Relaxed crystal structures

Sr4Bi2Te (I-42d), relaxed in r2SCAN+rVV10:
{"group": "I-42d", "cell": {"a": 10.057, "c": 10.046}, "sites": [["Sr", "16e", 0.0732, 0.3225, 0.9431], ["Bi", "8d", 0.3692, 0.25, 0.125], ["Te", "4a", 0, 0, 0]]}

Sr4Bi2Te (I-42d), relaxed in r2SCANh:
{"group": "I-42d", "cell": {"a": 10.113, "c": 10.111}, "sites": [["Sr", "16e", 0.0727, 0.3218, 0.9418], ["Bi", "8d", 0.3682, 0.25, 0.125], ["Te", "4a", 0, 0, 0]]}

Ba4Bi2Te (I-42d), relaxed in r2SCAN+rVV10:
{"group": "I-42d", "cell": {"a": 10.56, "c": 10.515}, "sites": [["Ba", "16e", 0.0728, 0.3221, 0.9437], ["Bi", "8d", 0.3714, 0.25, 0.125], ["Te", "4a", 0, 0, 0]]}

KSr7Bi3Te3 (R3), relaxed in r2SCAN+rVV10:
{"group": "R3", "cell": {"a": 14.151, "c": 8.798}, "sites": [["K", "3a", 0, 0, 0.144], ["Sr", "3a", 0, 0, 0.6324], ["Sr", "9b", 0.8725, 0.265, 0.6253], ["Sr", "9b", 0.3786, 0.2624, 0.1192], ["Bi", "9b", 0.8304, 0.0475, 0.4277], ["Te", "9b", 0.1629, 0.4545, 0.5783]]}

KBa7Bi3Te3 (R3), relaxed in r2SCAN+rVV10:
{"group": "R3", "cell": {"a": 14.817, "c": 9.152}, "sites": [["K", "3a", 0, 0, 0.144], ["Ba", "3a", 0, 0, 0.6362], ["Ba", "9b", 0.8733, 0.2648, 0.6246], ["Ba", "9b", 0.3813, 0.263, 0.1228], ["Bi", "9b", 0.8303, 0.0453, 0.4278], ["Te", "9b", 0.1646, 0.4553, 0.5841]]}

KBa4Sr3Bi3Te3 (R3), relaxed in r2SCAN+rVV10:
{"group": "R3", "cell": {"a": 14.501, "c": 9.069}, "sites": [["K", "3a", 0, 0, 0.144], ["Ba", "3a", 0, 0, 0.6381], ["Sr", "9b", 0.872, 0.2631, 0.6301], ["Ba", "9b", 0.3826, 0.2646, 0.1237], ["Bi", "9b", 0.835, 0.0515, 0.4273], ["Te", "9b", 0.1579, 0.4487, 0.5859]]}

LiBa2BiTe (P63/mmc), relaxed in r2SCAN+rVV10:
{"group": "P6_3/mmc", "cell": {"a": 4.977, "c": 17.291}, "sites": [["Li", "2b", 0, 0, 0.25], ["Ba", "4f", "1/3", "2/3", 0.1157], ["Bi", "2d", "1/3", "2/3", 0.75], ["Te", "2a", 0, 0, 0]]}

NaSr2BiTe (P4/nmm), relaxed in r2SCAN+rVV10:
{"group": "P4/nmm", "origin": 2, "cell": {"a": 4.792, "c": 15.214}, "sites": [["Na", "2a", 0.75, 0.25, 0], ["Bi", "2c", 0.25, 0.25, 0.1452], ["Sr", "2c", 0.25, 0.25, 0.3828], ["Te", "2c", 0.25, 0.25, 0.6014], ["Sr", "2c", 0.25, 0.25, 0.8119]]}

KBa6SrBi3Te3 (R3), relaxed in r2SCAN+rVV10:
{"group": "R3", "cell": {"a": 14.761, "c": 9.084}, "sites": [["K", "3a", 0, 0, 0.144], ["Sr", "3a", 0, 0, 0.6264], ["Ba", "9b", 0.8736, 0.2651, 0.6245], ["Ba", "9b", 0.3808, 0.2628, 0.1221], ["Bi", "9b", 0.8321, 0.0441, 0.43], ["Te", "9b", 0.1667, 0.4583, 0.581]]}

NaBa7Bi3Te3 (R3), relaxed in r2SCAN+rVV10:
{"group": "R3", "cell": {"a": 14.762, "c": 9.068}, "sites": [["Na", "3a", 0, 0, 0.144], ["Ba", "3a", 0, 0, 0.6463], ["Ba", "9b", 0.8727, 0.2656, 0.6335], ["Ba", "9b", 0.382, 0.2635, 0.1326], ["Bi", "9b", 0.8314, 0.045, 0.4354], ["Te", "9b", 0.1681, 0.4596, 0.5984]]}

RbBa6SrBi3Te3 (R3), relaxed in r2SCAN+rVV10:
{"group": "R3", "cell": {"a": 14.788, "c": 9.153}, "sites": [["Rb", "3a", 0, 0, 0.146], ["Sr", "3a", 0, 0, 0.6248], ["Ba", "9b", 0.8734, 0.2652, 0.6256], ["Ba", "9b", 0.3809, 0.2628, 0.1229], ["Bi", "9b", 0.831, 0.0446, 0.4326], ["Te", "9b", 0.1646, 0.4554, 0.5793]]}

KBa6CaBi3Te3 (R3), relaxed in r2SCAN+rVV10:
{"group": "R3", "cell": {"a": 14.718, "c": 9.18}, "sites": [["K", "3a", 0, 0, 0.144], ["Ca", "3a", 0, 0, 0.5833], ["Ba", "9b", 0.8758, 0.2659, 0.6377], ["Ba", "9b", 0.3902, 0.267, 0.1381], ["Bi", "9b", 0.8312, 0.044, 0.4412], ["Te", "9b", 0.162, 0.4509, 0.6029]]}

KBa6MgBi3Te3 (R3), relaxed in r2SCAN+rVV10:
{"group": "R3", "cell": {"a": 14.606, "c": 9.387}, "sites": [["K", "3a", 0, 0, 0.1], ["Mg", "3a", 0, 0, 0.4716], ["Ba", "9b", 0.8766, 0.2677, 0.6207], ["Ba", "9b", 0.4056, 0.2723, 0.1138], ["Bi", "9b", 0.8315, 0.0456, 0.4186], ["Te", "9b", 0.156, 0.4409, 0.5949]]}

KBa4Sr3Bi3Te3 (R3), relaxed in r2SCAN+rVV10:
{"group": "R3", "cell": {"a": 14.551, "c": 8.971}, "sites": [["K", "3a", 0, 0, 0.144], ["Ba", "3a", 0, 0, 0.6361], ["Ba", "9b", 0.8748, 0.267, 0.6204], ["Sr", "9b", 0.3781, 0.2623, 0.1188], ["Bi", "9b", 0.8242, 0.0433, 0.4258], ["Te", "9b", 0.1673, 0.4573, 0.5798]]}

KBa4Sr3Bi3Te3 (P21/m), relaxed in r2SCAN+rVV10:
{"group": "P2_1/m", "cell": {"a": 13.772, "b": 4.986, "c": 17.243, "beta": 90.91}, "sites": [["Bi", "2e", 0.7274, 0.25, 0.6481], ["Bi", "2e", 0.2356, 0.25, 0.8414], ["Bi", "2e", 0.3886, 0.25, 0.6069], ["Te", "2e", 0.4435, 0.25, 0.1039], ["Te", "2e", 0.9371, 0.25, 0.3973], ["Te", "2e", 0.877, 0.25, 0.8929], ["Ba", "2e", 0.2417, 0.25, 0.2097], ["Sr", "2e", 0.7315, 0.25, 0.2972], ["Ba", "2e", 0.1722, 0.25, 0.4819], ["Ba", "2e", 0.6749, 0.25, 0.0233], ["Sr", "2e", 0.48, 0.25, 0.7873], ["Ba", "2e", 0.0039, 0.25, 0.7236], ["Sr", "2e", 0.4437, 0.25, 0.414], ["K", "2e", 0.9452, 0.25, 0.0826]]}
